Relaxed structures from a DFT study of interstitial H in amorphous Ga-Zn oxide (Ga:Zn = 1:1)

They can include metastable forms and reference structures, such as a clean host or a free molecule. Learned potentials proposed many of the starting structures, and made any amorphous part.

A periodic cell (Ga36HO90Zn36, charge -1), relaxed in r2SCAN:
163
Lattice="12.6413 0 0 0 12.6413 0 0 0 12.6413" pbc="T T T"
Zn 2.761 6.312 0.006
O 11.294 1.377 0.061
O 7.983 12.015 0.13
Ga 10.47 2.939 0.324
O 5.614 9.808 0.356
O 3.943 2.61 0.519
Zn 8.904 7.823 0.523
O 11.476 4.465 0.697
Ga 4.169 10.899 0.925
O 8.931 5.556 1.038
O 6.387 4.395 1.105
Ga 11.545 9.249 1.068
Zn 12.245 0.229 1.224
Zn 7.693 0.989 1.224
O 2.481 7.618 1.283
O 11.073 11.126 1.315
Zn 2.621 1.198 1.381
O 10.787 7.553 1.486
Zn 7.225 10.858 1.547
O 9.061 2.69 1.557
Zn 6.279 8.25 1.62
Ga 5.309 3.009 1.684
O 1.327 12.332 1.665
O 8.053 9.078 1.826
Ga 10.82 5.782 2.034
Ga 8.017 4.303 2.081
O 5.487 11.678 2.107
O 1.615 2.681 2.346
O 0.372 9.311 2.286
O 6.638 1.995 2.546
O 3.243 10.345 2.566
Ga 1.432 10.797 2.637
O 12.634 5.803 2.712
O 8.449 12.129 2.729
Zn 3.473 8.342 2.801
Ga 10.239 11.697 2.912
Ga 0.673 4.128 3.01
O 11.297 0.572 3.083
O 3.635 0.998 3.115
Zn 10.185 2.184 3.068
Zn 0.729 7.563 3.139
O 5.316 7.877 3.17
O 4.451 3.579 3.31
O 9.878 4.724 3.344
Zn 8.966 8.974 3.54
O 7.171 4.83 3.643
Ga 4.644 12.233 3.614
Ga 2.847 2.593 3.783
O 11.926 3.107 3.764
O 10.424 10.225 3.922
O 2.411 7.462 4.248
Ga 7.059 1.759 4.286
O 2.03 4.304 4.343
O 9.645 7.359 4.271
O 0.909 11.223 4.421
Zn 7.648 11.469 4.399
Zn 12.534 1.366 4.52
O 8.897 1.81 4.505
Ga 5.632 4.329 4.529
O 7.339 9.637 4.499
Zn 8.457 5.854 4.636
O 6.178 0.138 4.76
Ga 6.144 8.31 4.764
Ga 2.909 5.81 4.912
Ga 10.731 4.101 4.957
Zn 11.985 10.156 5.023
O 12.552 8.239 5.097
O 1.867 1.496 5.16
O 3.828 11.678 5.279
Ga 2.035 12.247 5.444
O 6.336 2.905 5.522
O 4.665 5.577 5.452
Ga 10.976 7.366 5.47
O 11.606 5.614 5.628
O 7.183 7.01 5.672
O 8.915 11.861 5.786
Ga 9.689 0.898 5.915
O 11.501 0.602 6.035
H 10.885 2.951 6.025
O 9.029 4.611 6.14
Zn 1.576 8.138 6.227
O 4.999 8.441 6.184
Zn 5.283 0.026 6.452
O 2.106 6.121 6.591
Zn 4.129 10.032 6.568
O 10.938 9.769 6.762
Zn 7.758 3.232 6.881
Zn 5.447 6.694 7.015
Ga 9.28 10.586 7.025
Zn 0.256 5.805 7.064
O 2.314 9.717 7.052
Zn 2.52 1.861 7.228
O 9.991 7.097 7.156
Ga 8.187 7.553 7.156
O 1.505 12.447 7.205
O 8.815 1.643 7.346
O 3.541 3.513 7.409
Ga 10.149 5.24 7.502
O 7.997 9.325 7.534
Zn 12.303 1.049 7.686
O 4.357 0.978 7.822
O 5.329 11.071 7.848
Ga 3.009 5.136 7.93
O 0.283 7.598 8.003
O 11.782 4.583 8.104
Ga 11.769 9.02 8.247
O 0.985 2.223 8.331
O 7.093 6.623 8.318
Ga 1.699 10.947 8.278
O 6.611 3.599 8.424
O 4.266 6.296 8.545
O 9.226 11.562 8.569
Zn 4.885 2.807 8.659
Zn 6.484 9.708 8.738
Ga 9.234 0.719 8.893
O 9.239 4.657 8.995
O 0.188 10.34 9.038
Ga 0.473 3.732 9.134
Ga 4.495 12.232 9.074
O 10.95 1.46 9.222
Ga 7.416 5.048 9.163
O 1.683 5.104 9.217
O 10.629 8.796 9.648
O 2.87 11.547 9.622
Zn 0.991 6.944 9.747
Zn 10.45 3.338 9.771
O 5.333 8.537 10.032
Zn 9.409 10.267 10.07
O 8.11 1.112 10.232
Ga 4.125 7.143 10.176
O 4.164 2.573 10.465
O 7.434 10.166 10.494
O 5.399 12.615 10.571
O 12.219 3.535 10.721
O 2.452 7.63 10.8
Zn 11.666 0.708 10.907
Zn 12.3 10.653 10.911
O 10.617 11.642 10.912
O 7.262 4.782 11.006
Zn 7.226 12.186 11.002
O 12.268 6.501 11.091
Zn 7.543 2.695 11.162
Ga 10.995 7.896 11.246
O 0.659 12.319 11.34
O 9.445 6.873 11.352
O 9.457 3.482 11.521
O 4.326 5.785 11.524
Ga 6.341 8.995 11.501
Ga 2.381 11.816 11.455
Zn 3.318 3.839 11.607
Ga 4.795 1.377 11.775
Ga 8.92 5.256 11.816
Ga 0.003 4.893 11.925
O 12.552 9.076 12.059
O 1.77 4.718 12.324
O 10.027 9.257 12.321
Zn 6.048 5.665 12.356
Zn 1.794 8.72 12.436
O 2.841 10.302 12.364
O 6.454 1.823 12.482
O 6.821 7.478 12.513
O 3.615 0.068 12.584
Zn 9.71 11.247 12.553

A periodic cell (Ga36HO90Zn36, charge -1), relaxed in HSE06:
163
Lattice="12.6413 0 0 0 12.6413 0 0 0 12.6413" pbc="T T T"
O 11.312 1.396 0.073
O 7.987 12.013 0.14
Ga 10.469 2.946 0.323
O 5.613 9.808 0.358
O 3.957 2.607 0.525
Zn 8.914 7.821 0.527
O 11.474 4.47 0.683
Ga 4.162 10.885 0.93
O 8.934 5.548 1.028
O 6.386 4.393 1.101
Ga 11.552 9.243 1.067
Zn 7.682 0.992 1.22
Zn 12.229 0.231 1.255
O 2.493 7.614 1.256
O 11.066 11.119 1.331
Zn 2.621 1.188 1.385
O 10.794 7.548 1.493
O 9.068 2.699 1.561
Zn 6.288 8.258 1.619
Zn 7.22 10.86 1.554
Ga 5.306 3.019 1.693
O 1.318 12.324 1.665
O 8.058 9.079 1.826
Ga 10.829 5.777 2.025
Ga 8.015 4.308 2.07
O 5.468 11.663 2.117
O 1.619 2.687 2.344
O 0.364 9.309 2.296
O 6.629 1.995 2.545
O 3.226 10.322 2.546
Ga 1.43 10.792 2.636
O 12.636 5.791 2.706
O 8.443 12.122 2.739
Zn 3.467 8.321 2.788
Ga 10.229 11.696 2.919
Ga 0.676 4.124 3.016
O 11.282 0.57 3.092
O 3.633 1.002 3.12
Zn 10.174 2.183 3.08
Zn 0.712 7.558 3.155
O 5.316 7.875 3.163
O 4.454 3.578 3.316
O 9.886 4.736 3.34
Zn 8.959 8.981 3.55
O 7.172 4.832 3.63
Ga 4.655 12.253 3.619
Ga 2.845 2.593 3.778
O 11.926 3.111 3.764
O 10.41 10.239 3.942
O 2.404 7.447 4.237
Ga 7.054 1.764 4.282
O 2.037 4.3 4.337
O 9.636 7.37 4.292
O 0.916 11.222 4.42
Zn 7.653 11.475 4.418
Zn 12.525 1.379 4.536
O 8.886 1.796 4.509
Ga 5.636 4.336 4.521
O 7.316 9.646 4.479
Zn 8.453 5.855 4.636
O 6.175 0.149 4.764
Ga 6.138 8.312 4.754
Ga 10.735 4.119 4.947
Ga 2.906 5.807 4.909
Zn 11.986 10.149 5.016
O 12.544 8.235 5.108
O 1.87 1.492 5.158
O 3.829 11.682 5.27
O 4.66 5.573 5.442
Ga 2.036 12.247 5.441
O 6.347 2.92 5.51
Ga 10.968 7.366 5.481
O 11.601 5.62 5.637
O 7.18 7.022 5.666
O 8.913 11.862 5.808
Ga 9.682 0.899 5.92
O 11.492 0.625 6.045
H 10.857 2.952 6.004
O 9.024 4.617 6.14
Zn 1.573 8.132 6.236
O 4.998 8.445 6.171
Zn 5.277 0.011 6.457
O 2.1 6.117 6.582
Zn 4.127 10.028 6.572
O 10.941 9.766 6.772
Zn 7.758 3.227 6.884
Zn 5.44 6.702 7.006
Ga 9.288 10.583 7.034
Zn 0.248 5.806 7.079
O 2.315 9.714 7.057
Zn 2.52 1.867 7.227
O 9.982 7.09 7.156
Ga 8.181 7.552 7.15
O 1.506 12.438 7.199
O 8.821 1.642 7.354
O 3.539 3.52 7.425
Ga 10.142 5.236 7.498
O 8.003 9.323 7.534
Zn 12.297 1.042 7.704
O 4.357 0.977 7.822
Ga 3.006 5.144 7.922
O 5.326 11.073 7.851
O 0.28 7.598 8.007
O 11.769 4.563 8.091
O 0.983 2.225 8.324
O 7.091 6.616 8.304
Ga 11.774 9.022 8.252
Ga 1.704 10.947 8.277
O 6.615 3.601 8.43
O 4.253 6.307 8.537
O 9.242 11.558 8.573
Zn 4.885 2.808 8.664
Zn 6.494 9.718 8.747
Ga 9.238 0.711 8.896
O 9.238 4.658 8.991
O 0.197 10.336 9.034
Ga 0.468 3.73 9.122
Ga 4.495 12.237 9.074
O 10.948 1.451 9.235
O 1.662 5.111 9.183
Ga 7.42 5.051 9.158
O 2.874 11.549 9.614
O 10.645 8.799 9.657
Zn 10.452 3.339 9.768
Zn 0.995 6.942 9.752
O 5.342 8.531 10.039
Zn 9.414 10.263 10.073
O 8.109 1.108 10.222
Ga 4.134 7.143 10.171
O 4.169 2.569 10.472
O 7.435 10.166 10.502
O 5.394 12.612 10.571
O 12.22 3.548 10.708
O 2.464 7.625 10.795
Zn 11.666 0.699 10.927
Zn 12.301 10.651 10.906
O 10.614 11.636 10.927
O 7.275 4.789 10.999
Zn 7.221 12.197 11.015
O 12.279 6.507 11.1
Zn 7.548 2.693 11.152
Ga 11.003 7.896 11.251
O 0.67 12.313 11.313
O 9.464 6.867 11.357
Ga 2.389 11.822 11.446
O 9.46 3.484 11.52
O 4.338 5.785 11.514
Ga 6.341 8.997 11.506
Zn 3.332 3.832 11.623
Ga 4.796 1.375 11.777
Ga 8.926 5.256 11.811
Ga 0.006 4.892 11.918
O 12.558 9.079 12.065
O 1.77 4.715 12.306
Zn 6.059 5.669 12.346
O 10.041 9.248 12.327
O 2.852 10.311 12.349
Zn 1.808 8.73 12.43
O 6.461 1.815 12.466
O 6.825 7.483 12.511
O 3.609 0.075 12.577
Zn 2.761 6.309 12.62
Zn 9.712 11.235 12.565

A periodic cell (Ga36HO90Zn36, charge -1), relaxed in r2SCAN:
163
Lattice="12.6413 0 0 0 12.6413 0 0 0 12.6413" pbc="T T T"
Zn 2.737 6.357 0.013
O 11.307 1.436 0.102
O 7.895 11.911 0.187
Ga 10.47 2.975 0.436
O 5.642 9.789 0.404
Zn 8.932 7.762 0.548
O 3.894 2.722 0.555
O 11.486 4.521 0.68
Ga 4.222 10.972 0.803
O 8.888 5.664 0.959
Zn 12.247 0.158 1.134
O 2.854 7.841 1.068
Ga 11.642 9.226 1.057
O 6.37 4.503 1.161
Zn 6.967 0.638 1.262
O 11.094 11.071 1.308
Zn 2.582 1.273 1.442
O 9.042 2.847 1.596
O 10.863 7.586 1.551
Zn 6.299 8.111 1.631
Zn 7.234 10.672 1.581
Ga 5.258 3.137 1.705
O 1.305 12.362 1.753
O 8.087 8.969 1.905
Ga 10.956 5.829 1.982
O 5.59 11.833 1.983
Ga 8.048 4.419 2.087
O 0.503 9.265 2.257
O 6.578 2.061 2.547
O 3.393 10.527 2.545
O 1.715 2.76 2.628
Zn 3.566 8.346 2.749
Ga 1.491 10.794 2.67
Zn 9.362 1.433 2.799
O 0.052 5.786 2.793
O 8.497 12.114 2.803
Ga 10.282 11.535 2.933
O 11.092 0.557 3.001
O 3.695 0.986 3.037
O 9.813 4.962 3.196
O 5.387 7.894 3.228
Ga 0.721 4.144 3.265
Zn 0.687 7.592 3.338
O 4.426 3.695 3.377
Ga 4.487 12.056 3.505
Zn 8.994 8.942 3.622
O 7.215 4.849 3.716
O 10.55 10.09 3.922
Ga 3.039 2.521 3.951
O 2.498 7.382 4.043
O 11.948 3.215 4.114
Ga 6.861 1.769 4.309
H 1.101 0.872 4.364
Zn 12.21 1.299 4.402
O 9.67 7.433 4.527
O 7.361 9.667 4.51
O 1.034 11.015 4.467
Zn 7.528 11.521 4.479
O 8.704 1.801 4.583
Ga 5.648 4.415 4.584
O 6.036 0.139 4.705
Ga 10.589 4.263 4.688
Zn 8.443 5.968 4.66
O 1.894 4.397 4.751
Ga 6.17 8.348 4.84
Ga 2.986 5.938 4.998
Zn 12.108 10.065 5.038
O 0.016 8.161 5.21
O 3.723 11.635 5.234
Ga 1.946 12.432 5.345
O 4.72 5.667 5.513
O 3.021 1.582 5.567
O 6.231 2.932 5.57
O 11.542 5.605 5.606
Ga 11.035 7.445 5.71
O 8.994 11.773 5.711
O 7.203 7.022 5.776
Ga 9.532 0.865 5.965
O 9.278 4.336 6.043
Zn 4.755 0.582 6.132
O 11.329 1.003 6.104
O 5.003 8.503 6.22
Zn 0.589 4.937 6.254
Zn 4.101 10.119 6.588
O 2.087 6.208 6.655
Zn 1.451 8.116 6.675
O 10.925 9.637 6.732
Zn 7.765 3.183 6.847
Ga 9.286 10.531 7.005
Zn 5.481 6.779 7.099
O 1.31 12.486 7.082
O 2.324 9.732 7.227
O 10.019 6.966 7.276
Ga 8.255 7.521 7.267
O 8.68 1.566 7.408
Ga 10.41 5.124 7.408
Zn 2.664 2.021 7.458
O 3.621 3.704 7.574
O 8.024 9.299 7.586
Zn 12.365 1.089 7.699
O 12.059 4.296 7.735
O 4.46 1.074 7.942
O 5.25 10.968 7.969
Ga 2.992 5.29 8.052
O 0.201 7.707 8.143
Ga 11.781 9.162 8.334
Ga 1.658 11.089 8.252
O 6.704 3.652 8.383
O 7.144 6.62 8.412
O 1.097 2.147 8.511
O 9.331 11.555 8.517
O 4.243 6.482 8.562
Zn 4.988 2.913 8.734
Zn 6.443 9.689 8.751
Ga 9.236 0.689 8.935
O 9.406 4.59 8.888
O 0.094 10.593 9.033
Ga 0.549 3.747 9.121
Ga 4.545 12.242 9.065
O 10.951 1.442 9.238
Ga 7.581 5.027 9.16
O 1.717 5.133 9.367
O 2.787 11.795 9.581
Zn 0.949 6.965 9.746
O 10.604 8.893 9.681
Zn 10.455 3.27 9.827
O 5.35 8.565 10.1
Zn 9.367 10.326 10.067
Ga 4.12 7.215 10.231
O 8.14 1.058 10.311
O 4.149 2.659 10.475
O 7.441 10.18 10.507
O 5.351 12.616 10.64
O 12.209 3.633 10.662
O 2.426 7.657 10.791
Zn 11.611 0.734 10.947
Zn 12.256 10.715 10.942
O 7.316 4.731 10.986
O 10.545 11.675 10.985
Zn 7.179 12.159 11.029
O 12.257 6.564 11.138
O 9.434 6.856 11.232
Ga 10.954 7.914 11.217
Zn 7.627 2.634 11.291
Ga 2.345 11.946 11.415
O 4.335 5.802 11.508
Ga 6.378 9.003 11.534
O 0.589 12.368 11.498
O 9.493 3.469 11.563
Zn 3.311 3.938 11.601
Ga 4.719 1.448 11.754
Ga 8.953 5.256 11.793
Ga 0.009 4.939 11.904
O 12.599 9.142 12.043
Zn 6.073 5.656 12.29
Zn 1.864 8.822 12.342
O 2.902 10.416 12.251
O 1.755 4.771 12.382
O 10.038 9.203 12.367
O 6.366 1.85 12.495
O 6.848 7.472 12.516
O 3.543 0.189 12.594
Zn 9.649 11.186 12.601

A periodic cell (Ga36HO90Zn36, charge -1), relaxed in HSE06:
163
Lattice="12.6413 0 0 0 12.6413 0 0 0 12.6413" pbc="T T T"
O 11.331 1.459 0.115
O 7.896 11.906 0.196
Ga 10.472 2.984 0.44
O 5.641 9.784 0.406
Zn 8.947 7.759 0.548
O 3.905 2.716 0.56
O 11.482 4.53 0.668
Ga 4.22 10.963 0.808
O 8.884 5.659 0.955
O 2.809 7.824 1.075
Ga 11.647 9.228 1.055
Zn 12.215 0.176 1.192
O 6.373 4.494 1.156
Zn 6.937 0.627 1.261
O 11.08 11.067 1.327
Zn 2.581 1.265 1.438
O 10.878 7.581 1.54
O 9.056 2.853 1.609
Zn 6.315 8.119 1.629
Zn 7.235 10.673 1.589
Ga 5.261 3.138 1.708
O 1.293 12.361 1.74
O 8.096 8.969 1.898
Ga 10.967 5.829 1.978
O 5.577 11.824 1.985
Ga 8.049 4.42 2.082
O 0.49 9.277 2.269
O 6.575 2.057 2.548
O 3.383 10.534 2.541
O 1.718 2.766 2.636
Zn 3.56 8.313 2.738
Ga 1.486 10.802 2.666
Zn 9.345 1.432 2.813
O 0.053 5.775 2.793
O 8.488 12.114 2.814
Ga 10.264 11.535 2.942
O 11.079 0.553 3.011
O 3.687 0.977 3.034
O 9.822 4.974 3.191
O 5.383 7.878 3.213
Ga 0.725 4.142 3.279
Zn 0.689 7.588 3.334
O 4.431 3.683 3.38
Ga 4.471 12.048 3.502
Zn 8.979 8.949 3.634
O 7.214 4.854 3.702
Ga 3.042 2.509 3.941
O 10.524 10.109 3.948
O 2.493 7.371 4.046
O 11.947 3.222 4.122
Ga 6.848 1.762 4.308
H 1.103 0.88 4.364
Zn 12.194 1.305 4.419
O 9.661 7.438 4.53
O 7.317 9.672 4.466
O 1.02 11.034 4.456
Zn 7.521 11.522 4.502
O 8.685 1.776 4.596
Ga 5.652 4.416 4.573
O 6.021 0.139 4.702
Ga 10.6 4.285 4.681
Zn 8.441 5.962 4.664
O 1.889 4.407 4.756
Ga 6.155 8.34 4.825
Ga 2.985 5.934 5.002
Zn 12.104 10.061 5.027
O 0.006 8.165 5.212
O 3.711 11.633 5.228
Ga 1.938 12.429 5.349
O 4.719 5.661 5.499
O 3.017 1.584 5.559
O 6.244 2.942 5.558
O 11.541 5.619 5.602
Ga 11.026 7.449 5.705
O 8.971 11.767 5.742
O 7.202 7.035 5.764
Ga 9.521 0.853 5.976
O 9.286 4.342 6.031
Zn 4.736 0.571 6.127
O 11.314 0.987 6.111
O 4.997 8.498 6.203
Zn 0.586 4.956 6.256
Zn 4.101 10.11 6.597
O 2.096 6.208 6.657
Zn 1.448 8.115 6.676
O 10.924 9.636 6.745
Zn 7.768 3.169 6.849
Ga 9.295 10.527 7.023
Zn 5.476 6.779 7.088
O 1.305 12.479 7.083
O 2.322 9.736 7.223
O 10.008 6.965 7.265
Ga 8.248 7.523 7.257
O 8.691 1.561 7.42
Zn 2.676 2.038 7.45
Ga 10.402 5.13 7.403
O 3.632 3.715 7.586
O 8.025 9.297 7.583
Zn 12.362 1.081 7.703
O 12.049 4.317 7.732
O 4.46 1.069 7.938
O 5.252 10.966 7.971
Ga 2.997 5.296 8.055
O 0.21 7.715 8.15
Ga 11.785 9.159 8.337
Ga 1.66 11.086 8.252
O 6.715 3.646 8.389
O 7.146 6.605 8.39
O 1.089 2.175 8.47
O 9.34 11.552 8.529
O 4.242 6.489 8.56
Zn 4.994 2.909 8.736
Zn 6.453 9.701 8.764
Ga 9.246 0.683 8.945
O 9.406 4.59 8.88
O 0.102 10.583 9.028
Ga 0.541 3.759 9.107
Ga 4.547 12.242 9.06
Ga 7.586 5.025 9.154
O 10.952 1.44 9.252
O 1.712 5.136 9.351
O 2.798 11.785 9.573
O 10.618 8.89 9.69
Zn 10.457 3.275 9.829
Zn 0.957 6.963 9.752
O 5.363 8.559 10.107
Zn 9.379 10.319 10.075
Ga 4.132 7.215 10.228
O 8.145 1.054 10.309
O 4.157 2.657 10.481
O 7.446 10.179 10.518
O 12.21 3.65 10.649
O 5.353 12.616 10.63
O 2.444 7.654 10.794
Zn 12.26 10.72 10.936
Zn 11.622 0.733 10.967
O 7.331 4.738 10.979
O 10.546 11.677 10.997
Zn 7.179 12.165 11.038
O 12.274 6.573 11.152
O 9.458 6.848 11.242
Ga 10.966 7.914 11.225
Zn 7.635 2.628 11.293
Ga 2.357 11.946 11.405
O 4.348 5.805 11.505
Ga 6.383 9.003 11.539
O 0.609 12.367 11.455
O 9.495 3.471 11.569
Zn 3.322 3.929 11.619
Ga 4.721 1.442 11.749
Ga 8.958 5.256 11.794
Ga 0.014 4.94 11.9
O 12.603 9.152 12.05
O 2.913 10.422 12.246
Zn 6.088 5.657 12.284
Zn 1.872 8.832 12.337
O 1.756 4.768 12.373
O 10.051 9.201 12.367
O 6.367 1.837 12.486
O 6.855 7.475 12.511
O 3.545 0.19 12.583
Zn 2.743 6.361 12.622
Zn 9.653 11.184 12.608

A periodic cell (Ga36HO90Zn36, charge -1), relaxed in r2SCAN:
163
Lattice="12.6413 0 0 0 12.6413 0 0 0 12.6413" pbc="T T T"
Zn 2.353 6.067 0.139
O 8.023 11.962 0.115
Ga 10.468 2.95 0.28
O 5.637 9.799 0.371
O 4.005 2.598 0.54
Zn 8.902 7.789 0.552
Zn 12.362 0.142 0.916
O 11.647 4.256 0.903
O 8.98 5.562 0.943
Ga 4.166 10.868 0.927
Ga 11.62 9.217 1.022
O 6.439 4.363 1.073
O 2.761 7.602 1.081
O 11.155 11.129 1.247
Zn 7.75 0.941 1.267
Zn 2.616 1.239 1.365
O 10.821 7.545 1.453
Zn 7.235 10.812 1.51
O 9.094 2.705 1.575
Zn 6.25 8.22 1.639
Ga 5.36 2.983 1.701
O 1.344 12.357 1.719
Ga 10.9 5.773 1.904
O 8.051 9.027 1.858
Ga 8.07 4.341 2.051
O 5.511 11.665 2.098
O 1.556 2.743 2.32
O 0.413 9.267 2.281
O 3.244 10.296 2.534
O 6.646 1.955 2.571
Ga 1.451 10.781 2.627
Zn 3.458 8.277 2.746
O 8.521 12.127 2.688
Ga 10.331 11.709 2.847
O 12.578 5.81 2.853
O 11.339 0.588 3.115
O 3.684 1.04 3.092
Zn 10.181 2.124 3.067
Ga 0.612 4.124 3.099
O 9.825 4.892 3.213
O 5.325 7.895 3.22
O 4.44 3.623 3.275
Zn 0.632 7.582 3.31
Zn 9.014 8.972 3.549
O 7.174 4.87 3.611
Ga 4.714 12.283 3.597
Ga 2.833 2.603 3.757
O 10.496 10.211 3.828
O 11.813 3.177 3.978
O 2.412 7.405 4.183
Ga 7.054 1.773 4.306
Zn 7.708 11.476 4.349
O 2.009 4.269 4.378
O 9.692 7.415 4.412
O 0.94 11.206 4.426
Zn 12.547 1.334 4.509
O 8.888 1.859 4.509
Ga 5.618 4.372 4.49
Zn 8.423 5.958 4.567
O 7.4 9.644 4.554
O 6.233 0.127 4.793
Ga 10.711 4.426 4.762
Ga 6.165 8.338 4.795
Ga 2.874 5.797 4.92
O 1.803 1.471 5.012
Zn 12.021 10.133 4.962
O 12.577 8.248 5.134
O 3.884 11.656 5.218
Ga 2.105 12.292 5.356
O 6.304 2.945 5.483
O 4.624 5.539 5.495
O 11.648 5.661 5.749
O 7.182 6.988 5.692
Ga 10.997 7.448 5.656
O 9.064 11.851 5.69
Ga 9.647 0.931 5.917
O 9.217 4.44 5.962
O 11.434 1.178 6.129
O 5.039 8.445 6.235
Zn 1.493 8.039 6.391
Zn 4.058 9.993 6.537
Zn 5.283 12.577 6.477
O 2.057 6.064 6.599
O 10.892 9.689 6.701
Zn 7.731 3.267 6.803
Zn 5.388 6.673 7.049
Ga 9.268 10.602 6.997
O 2.282 9.65 7.105
O 9.918 7.024 7.217
Ga 8.154 7.586 7.18
O 1.812 12.455 7.155
O 8.72 1.679 7.312
Zn 0.253 5.474 7.299
Ga 10.113 5.164 7.451
O 7.987 9.363 7.534
Zn 2.462 1.653 7.59
O 3.415 3.354 7.571
Zn 11.919 2.085 7.716
O 4.489 0.922 7.907
O 11.569 4.122 7.94
Ga 2.974 5.049 7.915
O 0.144 7.541 7.932
O 5.266 10.981 7.872
O 6.535 3.82 8.199
Ga 11.748 9.05 8.236
Ga 1.712 10.981 8.254
O 7.006 6.756 8.356
O 9.191 11.669 8.487
Zn 5 2.757 8.6
O 4.225 6.184 8.59
O 0.921 2.103 8.692
Zn 6.409 9.598 8.736
Ga 9.122 0.822 8.896
O 9.143 4.751 8.957
O 1.466 5.09 9.025
O 0.186 10.36 8.995
Ga 7.33 5.141 9.139
Ga 4.519 12.156 9.135
O 10.762 1.633 9.334
Zn 0.981 6.981 9.643
O 10.516 8.92 9.563
O 2.808 11.626 9.646
Zn 10.49 3.558 9.803
Ga 0.929 3.482 9.85
Zn 9.3 10.381 9.972
O 5.279 8.447 10.079
O 7.897 1.129 10.163
Ga 4.057 7.057 10.221
O 4.665 2.573 10.496
O 7.386 10.114 10.468
H 11.8 5.764 10.702
O 2.392 7.65 10.674
O 5.342 12.404 10.704
Zn 11.608 0.678 10.804
O 12.086 4.083 10.829
O 12.092 6.697 10.806
Zn 12.294 10.629 10.88
O 10.599 11.617 10.851
O 7.15 4.79 10.965
Zn 7.21 12.152 11.027
Ga 10.814 8.003 11.14
Zn 7.418 2.707 11.18
O 9.319 6.915 11.28
O 1.764 3.194 11.472
O 9.388 3.514 11.525
Ga 6.309 8.949 11.511
Ga 2.35 11.836 11.482
O 0.586 12.297 11.478
Zn 3.604 3.78 11.578
O 4.162 5.705 11.6
Ga 8.815 5.281 11.743
Ga 4.864 1.278 11.83
O 12.591 9.07 12.02
Zn 1.876 8.667 12.344
O 10.025 9.247 12.345
O 2.846 10.308 12.339
Ga 0.589 4.469 12.387
Zn 5.935 5.655 12.383
O 6.766 7.432 12.544
Zn 9.744 11.22 12.524
O 3.576 0.083 12.619
O 11.274 1.379 12.608
O 6.507 1.724 12.566
